Relaxed point defects in Sr2CaPd3O6 (Fmmm)

Each is one defect in a periodic cell, named by the atoms that it adds and removes. Nearby atoms may have rearranged, and its site needn't be the most stable one. Unless it was free, the lattice is the bulk crystal's, which may come from another functional.

One O vacancy (Ca8O47Pd24Sr16), relaxed in r2SCAN:
95
Lattice="0 -11.0455 0 8.761 -5.5227 -7.2701 0 11.0455 14.5403" pbc="T T T"
O 7.057 -12.399 -5.779
O 7.143 -9.698 -5.752
Pd 7.387 -5.513 -5.045
O 8.727 -6.923 -4.452
Sr 6.565 -8.292 -3.643
Sr 6.586 -2.756 -3.628
O 8.724 -12.449 -2.836
O 4.419 -6.886 -2.819
O 4.364 -4.144 -2.811
Ca 4.367 -11.037 -2.515
Ca 8.735 -5.609 -2.501
Pd 7.384 -11.036 -2.235
Pd 3.009 -5.541 -2.219
Pd 5.765 -5.493 -2.206
O 5.989 -9.702 -1.554
O 2.677 -9.689 -1.501
O 7.061 -6.883 -1.486
O 7.19 -4.181 -1.526
O 2.763 -1.337 -1.532
O 6.062 -1.348 -1.503
Pd 2.866 -11.038 -0.004
Pd 5.88 -11.04 -0.015
Sr 0.762 -8.61 -0.028
Sr 5.16 -7.953 -0.019
Pd 1.508 -5.519 -0.004
Pd 7.28 -5.525 0.004
Sr 3.619 -3.083 -0.017
Sr 7.979 -2.411 0.04
O 2.664 -9.7 1.497
O 5.994 -9.688 1.516
O 1.621 -6.876 1.517
O 7.068 -6.863 1.498
O 1.709 -4.178 1.494
O 7.14 -4.175 1.526
O 2.764 -1.347 1.515
O 6.079 -1.337 1.48
Pd 3.011 -5.55 2.219
Pd 5.756 -5.501 2.225
Pd 1.373 -0.04 2.233
Pd 7.385 0.035 2.212
Ca 0.002 -5.532 2.479
Ca 4.376 0.012 2.484
O 4.412 -6.902 2.837
O 8.725 -1.363 2.832
O 4.35 -4.166 2.851
O 0.031 1.343 2.87
Sr 2.271 -8.288 3.578
Sr 6.572 -8.273 3.642
Sr 6.537 -2.742 3.64
Sr 2.235 -2.778 3.652
O 4.454 -1.372 4.327
O 0.043 -4.185 4.422
O 8.719 -6.884 4.451
O 4.322 1.402 4.477
Ca 4.363 -5.556 4.804
Ca 8.743 0.007 4.785
Pd 5.724 0.039 5.037
Pd 1.367 -5.593 5.055
Pd 7.377 -5.488 5.052
Pd 2.959 -0.008 5.102
O 5.974 -4.176 5.748
O 1.614 -1.338 5.744
O 2.67 -4.218 5.78
O 7.042 -1.34 5.764
O 7.125 1.36 5.754
O 2.736 4.093 5.78
O 6.08 4.176 5.785
Pd 1.517 0.07 7.172
Sr 0.804 -3.059 7.334
Sr 5.148 -2.424 7.285
Pd 7.241 -0.003 7.262
Sr 8.029 3.09 7.263
Pd 2.862 5.488 7.282
Pd 5.884 5.523 7.275
Sr 3.824 2.445 7.427
O 1.742 1.4 8.697
O 2.69 -4.183 8.761
O 6.005 -4.178 8.807
O 2.781 4.179 8.835
O 6.064 4.162 8.759
O 1.578 -1.356 8.896
Pd 2.985 -0.013 9.452
Pd 5.747 0.023 9.479
Pd 1.376 5.502 9.506
Ca 0.015 0.023 9.753
Ca 4.385 5.541 9.772
O 4.352 1.398 10.044
O 4.396 -1.367 10.087
O 0.026 6.9 10.101
Sr 2.186 -2.755 10.907
Sr 2.174 2.755 10.89
O 0.024 1.383 11.713
Pd 1.365 -0.017 12.32
O 1.608 4.185 13.001
O 1.695 6.876 13.046
